Relaxed structures: P63/mmc V2AlC(0001) on P63/mmc Ru(10-10)

13 cells of V2AlC(0001) on 8 of Ru(10-10), with [1-100] along [1-21-3]; the film is strained by +2.8% and −4.0% in the plane and +0.5% along its normal. The learned potential PET-MAD placed the film on the substrate, for up to three pairs of terminations. DFT then relaxed up to 6 Å on each side of the interface, with the rest of the substrate held and the rest of the film rigid, and the same atoms of each slab alone.

The interface (26 Al, 26 C, 80 Ru and 52 V atoms), relaxed in r2SCAN+rVV10:
184
Lattice="2.6992 4.2669 0 -16.195 8.5338 0 0 0 36" pbc="T T F"
Ru -5.397 3.196 6.534
Ru -2.698 3.196 6.534
Ru 0.001 3.196 6.534
Ru -13.495 7.463 6.534
Ru -10.796 7.463 6.534
Ru -8.097 7.463 6.534
Ru -5.397 7.463 6.534
Ru -13.495 11.73 6.534
Ru -1.348 1.063 7.196
Ru -9.445 5.33 7.196
Ru -6.746 5.33 7.196
Ru -4.047 5.33 7.196
Ru -1.348 5.33 7.196
Ru -14.843 9.597 7.196
Ru -12.144 9.597 7.196
Ru -9.445 9.597 7.196
Ru -4.049 3.199 8.719
Ru -1.35 3.199 8.719
Ru 1.349 3.199 8.719
Ru -12.147 7.466 8.719
Ru -9.448 7.466 8.719
Ru -6.749 7.466 8.719
Ru -4.05 7.466 8.719
Ru -12.147 11.732 8.719
Ru 0 1.065 9.489
Ru -8.098 5.331 9.489
Ru -5.399 5.332 9.489
Ru -2.699 5.331 9.489
Ru 0 5.332 9.489
Ru -13.496 9.598 9.489
Ru -10.797 9.598 9.489
Ru -8.098 9.598 9.489
Ru -5.399 3.2 11.073
Ru -2.7 3.2 11.073
Ru -0.001 3.2 11.073
Ru -13.497 7.466 11.073
Ru -10.797 7.466 11.073
Ru -8.098 7.466 11.073
Ru -5.399 7.466 11.073
Ru -13.497 11.733 11.073
Ru -1.35 1.062 11.836
Ru -9.45 5.34 11.835
Ru -6.749 5.335 11.843
Ru -4.05 5.338 11.837
Ru -1.352 5.333 11.837
Ru -14.844 9.598 11.846
Ru -12.144 9.596 11.832
Ru -9.449 9.599 11.847
Ru -4.054 3.204 13.408
Ru -1.348 3.198 13.402
Ru 1.337 3.188 13.426
Ru -12.152 7.463 13.422
Ru -9.439 7.473 13.435
Ru -6.746 7.485 13.401
Ru -4.038 7.48 13.427
Ru -12.144 11.719 13.4
Ru -0.018 1.05 14.144
Ru -5.383 5.349 14.14
Ru -2.692 5.336 14.125
Ru -0.012 5.328 14.114
Ru -8.076 5.352 14.123
Ru -13.518 9.588 14.115
Ru -10.809 9.588 14.176
Ru -8.086 9.614 14.169
Ru -2.695 3.192 15.657
Ru -5.397 7.483 15.703
Ru -13.493 11.727 15.707
Ru -5.375 3.2 15.79
Ru -0.036 3.193 15.785
Ru -13.521 7.458 15.757
Ru -10.817 7.461 15.763
Ru -8.051 7.499 15.784
Ru -1.392 1.004 16.438
Ru -6.714 5.284 16.421
Ru -9.36 5.43 16.439
Ru -4.015 5.372 16.448
Ru -14.87 9.645 16.417
Ru -12.24 9.567 16.448
Ru -9.455 9.576 16.449
Ru -1.333 5.346 16.451
V -2.714 3.123 18.247
V -4.783 7.687 18.298
V -14.159 11.349 18.302
V -7.355 6.372 18.427
V -12.058 6.769 18.381
V -9.594 7.973 18.361
V -14.316 8.407 18.377
V -0.391 1.518 18.468
V -0.226 4.46 18.458
V -5.057 4.729 18.468
V -2.535 6.075 18.462
V -7.162 9.301 18.531
V -11.775 9.704 18.562
C -4.318 3.223 19.537
C -6.415 7.782 19.542
C -15.938 8.495 19.527
C -2.047 1.617 19.562
C 0.48 2.938 19.577
C -1.854 4.541 19.559
C -6.667 4.847 19.585
C -4.162 6.173 19.576
C -8.943 6.469 19.6
C -11.167 8.143 19.599
C -8.747 9.454 19.608
C -13.458 9.82 19.558
C -10.942 11.153 19.601
V -1.168 3.031 20.681
V -5.963 3.326 20.697
V 1.354 4.345 20.691
V -3.458 4.635 20.688
V -8.247 4.939 20.707
V -0.955 5.981 20.694
V -5.758 6.284 20.693
V -10.534 6.618 20.726
V -8.051 7.906 20.714
V -12.791 8.285 20.716
V -10.296 9.586 20.739
V -15.056 9.929 20.7
V -12.592 11.254 20.684
Al -0.535 1.484 22.859
Al -2.818 3.125 22.859
Al -0.327 4.438 22.859
Al -5.102 4.766 22.859
Al -2.611 6.079 22.859
Al -7.386 6.407 22.859
Al -12.162 6.735 22.859
Al -4.895 7.72 22.859
Al -9.67 8.048 22.859
Al -14.446 8.376 22.859
Al -7.179 9.361 22.859
Al -11.954 9.689 22.859
Al -14.238 11.33 22.859
V -1.199 3.015 25.015
V -5.974 3.343 25.015
V 1.293 4.328 25.015
V -3.483 4.656 25.015
V -8.258 4.984 25.015
V -0.991 5.969 25.015
V -5.767 6.297 25.015
V -10.542 6.625 25.015
V -8.05 7.938 25.015
V -12.826 8.267 25.015
V -10.334 9.579 25.015
V -15.11 9.908 25.015
V -12.618 11.221 25.015
C -2.087 1.593 26.156
C 0.404 2.906 26.156
C -4.371 3.234 26.156
C -1.879 4.547 26.156
C -6.655 4.875 26.156
C -4.163 6.188 26.156
C -8.939 6.517 26.156
C -6.447 7.83 26.156
C -11.223 8.158 26.156
C -15.998 8.486 26.156
C -8.731 9.471 26.156
C -13.507 9.799 26.156
C -11.015 11.112 26.156
V -0.483 1.482 27.283
V -2.767 3.123 27.283
V -0.275 4.436 27.283
V -5.051 4.764 27.283
V -2.559 6.077 27.283
V -7.335 6.405 27.283
V -12.11 6.733 27.283
V -4.843 7.718 27.283
V -9.619 8.046 27.283
V -14.394 8.374 27.283
V -7.127 9.359 27.283
V -11.903 9.687 27.283
V -14.187 11.328 27.283
Al -1.146 3.015 29.49
Al -5.922 3.343 29.49
Al 1.345 4.328 29.49
Al -3.43 4.656 29.49
Al -8.206 4.984 29.49
Al -0.939 5.969 29.49
Al -5.714 6.297 29.49
Al -10.49 6.625 29.49
Al -7.998 7.938 29.49
Al -12.774 8.267 29.49
Al -10.282 9.579 29.49
Al -15.057 9.908 29.49
Al -12.566 11.221 29.49

The strained slab of P63/mmc V2AlC(0001) alone (26 Al, 26 C and 52 V atoms), relaxed in r2SCAN+rVV10:
104
Lattice="2.6992 4.2669 0 -16.195 8.5338 0 0 0 25.6" pbc="T T F"
V -0.421 1.488 7.293
V -2.705 3.13 7.293
V -0.213 4.442 7.293
V -4.989 4.77 7.293
V -2.497 6.083 7.293
V -7.273 6.412 7.293
V -12.048 6.74 7.293
V -4.781 7.725 7.293
V -9.556 8.053 7.293
V -14.332 8.381 7.293
V -7.065 9.366 7.293
V -11.841 9.694 7.293
V -14.124 11.335 7.293
C -2.039 1.601 8.352
C 0.452 2.913 8.352
C -4.323 3.242 8.352
C -1.831 4.555 8.352
C -6.607 4.883 8.352
C -4.115 6.196 8.352
C -8.891 6.524 8.352
C -6.399 7.837 8.352
C -11.174 8.165 8.352
C -15.95 8.493 8.353
C -8.683 9.478 8.352
C -13.459 9.806 8.352
C -10.967 11.119 8.352
V -1.157 3.026 9.51
V -5.933 3.354 9.51
V 1.334 4.339 9.51
V -3.441 4.667 9.51
V -8.216 4.995 9.51
V -0.95 5.98 9.51
V -5.725 6.308 9.51
V -10.501 6.637 9.51
V -8.009 7.949 9.51
V -12.784 8.278 9.51
V -10.293 9.59 9.51
V -15.068 9.919 9.51
V -12.577 11.232 9.51
Al -0.509 1.493 11.677
Al -2.793 3.135 11.677
Al -0.302 4.447 11.677
Al -5.077 4.776 11.677
Al -2.586 6.088 11.677
Al -7.361 6.417 11.677
Al -12.136 6.745 11.677
Al -4.87 7.73 11.677
Al -9.645 8.058 11.677
Al -14.42 8.386 11.677
Al -7.153 9.371 11.677
Al -11.929 9.699 11.677
Al -14.213 11.34 11.677
V -1.174 3.025 13.834
V -5.949 3.353 13.834
V 1.318 4.338 13.834
V -3.457 4.666 13.834
V -8.233 4.994 13.834
V -0.966 5.979 13.834
V -5.741 6.307 13.834
V -10.517 6.635 13.834
V -8.025 7.948 13.834
V -12.801 8.276 13.834
V -10.309 9.589 13.834
V -15.085 9.918 13.834
V -12.593 11.23 13.834
C -2.062 1.603 14.975
C 0.43 2.916 14.975
C -4.346 3.244 14.975
C -1.854 4.557 14.975
C -6.63 4.885 14.975
C -4.138 6.198 14.975
C -8.914 6.526 14.975
C -6.422 7.839 14.975
C -11.197 8.167 14.975
C -15.973 8.496 14.975
C -8.706 9.48 14.975
C -13.481 9.809 14.975
C -10.99 11.122 14.975
V -0.458 1.492 16.102
V -2.742 3.133 16.102
V -0.25 4.446 16.102
V -5.026 4.774 16.102
V -2.534 6.087 16.102
V -7.309 6.415 16.102
V -12.085 6.743 16.102
V -4.818 7.728 16.102
V -9.593 8.056 16.102
V -14.369 8.384 16.102
V -7.102 9.369 16.102
V -11.877 9.697 16.102
V -14.161 11.338 16.102
Al -1.121 3.025 18.308
Al -5.896 3.353 18.308
Al 1.37 4.338 18.308
Al -3.405 4.666 18.308
Al -8.181 4.994 18.308
Al -0.914 5.979 18.308
Al -5.689 6.307 18.308
Al -10.464 6.635 18.308
Al -7.973 7.948 18.308
Al -12.748 8.276 18.308
Al -10.257 9.589 18.308
Al -15.032 9.917 18.308
Al -12.541 11.23 18.308
